Relaxed surfaces of CuGaPd2 (P4/mmm)

Miller indices refer to the conventional cell with roughly a = 4.0 Å, c = 3.4 Å. A slab's termination, or an adsorbate's site, needn't be the most stable one. Unless it was free, the lattice is the bulk crystal's, which may come from another functional.

A (111) slab (4 Cu, 4 Ga and 8 Pd atoms), relaxed in RPBE:
16
Lattice="5.3961 0 0 2.3557 4.8547 0 0 0 20.9786" pbc="T T F"
Ga 3.692 2.312 7.047
Cu 7.533 4.718 7.031
Pd 6.364 2.285 7.289
Pd 4.834 4.728 7.289
Pd 4.29 0.981 9.292
Pd 2.756 3.431 9.292
Ga 1.562 0.978 9.46
Cu 5.438 3.406 9.503
Cu 2.998 1.878 11.475
Ga 6.874 4.305 11.519
Pd 5.681 1.852 11.687
Pd 4.147 4.302 11.687
Pd 3.602 0.556 13.69
Pd 2.073 2.998 13.69
Cu 0.903 0.566 13.947
Ga 4.745 2.972 13.932

A (111) slab with H added as an adsorbate (12 Cu, 12 Ga, 1 H and 24 Pd atoms), relaxed in RPBE with the first 24 atoms held:
49
Lattice="7.7518 4.8547 0 -0.6847 9.7095 0 0 0 20.9786" pbc="T T F"
Ga 3.692 2.312 5.797
Cu 2.137 4.718 5.781
Cu 7.533 4.718 5.781
Ga 0.651 7.167 5.797
Ga 6.047 7.167 5.797
Cu 4.493 9.573 5.781
Pd 0.968 2.285 6.039
Pd 4.834 4.728 6.039
Pd 3.323 7.14 6.039
Pd 1.794 9.582 6.039
Pd 7.19 9.582 6.039
Pd 5.679 11.995 6.039
Pd 2.756 3.431 8.042
Pd 1.25 5.836 8.042
Pd 6.646 5.836 8.042
Pd -0.285 8.286 8.042
Pd 5.111 8.286 8.042
Pd 3.605 10.691 8.042
Ga 1.562 0.978 8.21
Ga 3.918 5.833 8.21
Ga 6.274 10.688 8.21
Cu 0.042 3.406 8.253
Cu 5.438 3.406 8.253
Cu 2.398 8.261 8.253
Cu 2.994 1.875 10.228
Cu -0.045 6.732 10.219
Cu 5.353 6.73 10.219
Ga 1.479 4.288 10.269
Ga 6.863 4.298 10.273
Ga 3.819 9.168 10.269
Pd 0.282 1.849 10.449
Pd 2.644 6.71 10.439
Pd 1.102 9.156 10.449
Pd 6.506 9.159 10.439
Pd 4.135 4.299 10.454
Pd 4.988 11.553 10.454
Pd 0.63 5.431 12.424
Pd 6.035 5.465 12.436
Pd 4.476 7.906 12.424
Pd 6.867 12.753 12.436
Pd 2.175 3.042 12.508
Pd 3.002 10.338 12.508
Ga 4.871 3.051 12.699
Cu 3.328 5.484 12.708
Ga 1.779 7.859 12.699
Ga 7.163 7.879 12.699
Cu 5.702 10.31 12.708
Cu 0.963 0.603 12.782
H 2.351 1.473 13.432

A (111) slab with H added as an adsorbate (12 Cu, 12 Ga, 1 H and 24 Pd atoms), relaxed in RPBE with the first 24 atoms held:
49
Lattice="7.7518 4.8547 0 -0.6847 9.7095 0 0 0 20.9786" pbc="T T F"
Ga 3.692 2.312 5.797
Cu 2.137 4.718 5.781
Cu 7.533 4.718 5.781
Ga 0.651 7.167 5.797
Ga 6.047 7.167 5.797
Cu 4.493 9.573 5.781
Pd 0.968 2.285 6.039
Pd 4.834 4.728 6.039
Pd 3.323 7.14 6.039
Pd 1.794 9.582 6.039
Pd 7.19 9.582 6.039
Pd 5.679 11.995 6.039
Pd 2.756 3.431 8.042
Pd 1.25 5.836 8.042
Pd 6.646 5.836 8.042
Pd -0.285 8.286 8.042
Pd 5.111 8.286 8.042
Pd 3.605 10.691 8.042
Ga 1.562 0.978 8.21
Ga 3.918 5.833 8.21
Ga 6.274 10.688 8.21
Cu 0.042 3.406 8.253
Cu 5.438 3.406 8.253
Cu 2.398 8.261 8.253
Cu 2.993 1.903 10.244
Cu -0.024 6.72 10.243
Cu 5.36 6.738 10.234
Ga 1.473 4.303 10.293
Ga 3.833 9.166 10.272
Ga 6.193 14.013 10.273
Pd 0.294 1.856 10.437
Pd 4.154 4.314 10.427
Pd 2.653 6.71 10.426
Pd 1.108 9.162 10.427
Pd 6.508 9.166 10.437
Pd 5 11.563 10.427
Pd 5.925 5.388 12.443
Pd 4.392 7.838 12.442
Pd 2.887 10.265 12.439
Pd 6.768 12.685 12.439
Pd 2.028 2.987 12.521
Pd 0.529 5.381 12.519
Cu 3.234 5.406 12.748
Ga 1.677 7.826 12.675
Ga 7.036 7.788 12.663
Cu 0.19 10.244 12.692
Cu 5.572 10.267 12.692
Ga 4.045 12.66 12.675
H 1.867 4.554 13.481

A (111) slab with S added as an adsorbate (12 Cu, 12 Ga, 24 Pd and 1 S atoms), relaxed in RPBE with the first 24 atoms held:
49
Lattice="7.7518 4.8547 0 -0.6847 9.7095 0 0 0 20.9786" pbc="T T F"
Ga 3.692 2.312 5.797
Cu 2.137 4.718 5.781
Cu 7.533 4.718 5.781
Ga 0.651 7.167 5.797
Ga 6.047 7.167 5.797
Cu 4.493 9.573 5.781
Pd 0.968 2.285 6.039
Pd 4.834 4.728 6.039
Pd 3.323 7.14 6.039
Pd 1.794 9.582 6.039
Pd 7.19 9.582 6.039
Pd 5.679 11.995 6.039
Pd 2.756 3.431 8.042
Pd 1.25 5.836 8.042
Pd 6.646 5.836 8.042
Pd -0.285 8.286 8.042
Pd 5.111 8.286 8.042
Pd 3.605 10.691 8.042
Ga 1.562 0.978 8.21
Ga 3.918 5.833 8.21
Ga 6.274 10.688 8.21
Cu 0.042 3.406 8.253
Cu 5.438 3.406 8.253
Cu 2.398 8.261 8.253
Cu 2.997 1.878 10.219
Cu 5.375 6.71 10.235
Cu -0.04 6.754 10.209
Ga 1.49 4.288 10.27
Ga 6.873 4.335 10.287
Ga 3.845 9.149 10.258
Pd 4.175 4.299 10.437
Pd 2.647 6.695 10.413
Pd 1.106 9.176 10.445
Pd 5.006 11.561 10.419
Pd 0.286 1.86 10.482
Pd 6.515 9.143 10.453
Pd 2.115 3.016 12.432
Pd 0.575 5.447 12.421
Pd 4.422 7.85 12.413
Pd 2.936 10.263 12.421
Pd 6.782 12.693 12.433
Pd 5.835 5.309 12.52
Cu 3.215 5.446 12.684
Ga 1.725 7.832 12.651
Cu 5.616 10.279 12.699
Ga 4.055 12.632 12.674
Ga 7.105 8.007 12.766
Cu 0.292 10.224 12.787
S 7.263 6.222 14.248

A (111) slab with S added as an adsorbate (12 Cu, 12 Ga, 24 Pd and 1 S atoms), relaxed in RPBE with the first 24 atoms held:
49
Lattice="7.7518 4.8547 0 -0.6847 9.7095 0 0 0 20.9786" pbc="T T F"
Ga 3.692 2.312 5.797
Cu 2.137 4.718 5.781
Cu 7.533 4.718 5.781
Ga 0.651 7.167 5.797
Ga 6.047 7.167 5.797
Cu 4.493 9.573 5.781
Pd 0.968 2.285 6.039
Pd 4.834 4.728 6.039
Pd 3.323 7.14 6.039
Pd 1.794 9.582 6.039
Pd 7.19 9.582 6.039
Pd 5.679 11.995 6.039
Pd 2.756 3.431 8.042
Pd 1.25 5.836 8.042
Pd 6.646 5.836 8.042
Pd -0.285 8.286 8.042
Pd 5.111 8.286 8.042
Pd 3.605 10.691 8.042
Ga 1.562 0.978 8.21
Ga 3.918 5.833 8.21
Ga 6.274 10.688 8.21
Cu 0.042 3.406 8.253
Cu 5.438 3.406 8.253
Cu 2.398 8.261 8.253
Cu 2.991 1.914 10.245
Cu -0.012 6.71 10.245
Cu 5.362 6.738 10.226
Ga 1.47 4.3 10.322
Ga 3.835 9.162 10.264
Ga 6.192 14.014 10.264
Pd 0.305 1.859 10.431
Pd 1.108 9.161 10.416
Pd 6.517 9.172 10.431
Pd 5 11.562 10.416
Pd 4.148 4.322 10.453
Pd 2.658 6.7 10.453
Pd 5.973 5.402 12.429
Pd 4.427 7.87 12.429
Pd 2.907 10.277 12.429
Pd 6.79 12.693 12.429
Pd 2.045 2.971 12.555
Pd 0.526 5.398 12.555
Ga 7.045 7.792 12.632
Ga 1.702 7.864 12.659
Cu 0.227 10.248 12.69
Cu 5.593 10.294 12.69
Ga 4.093 12.662 12.659
Cu 3.344 5.473 12.846
S 1.948 4.6 14.322
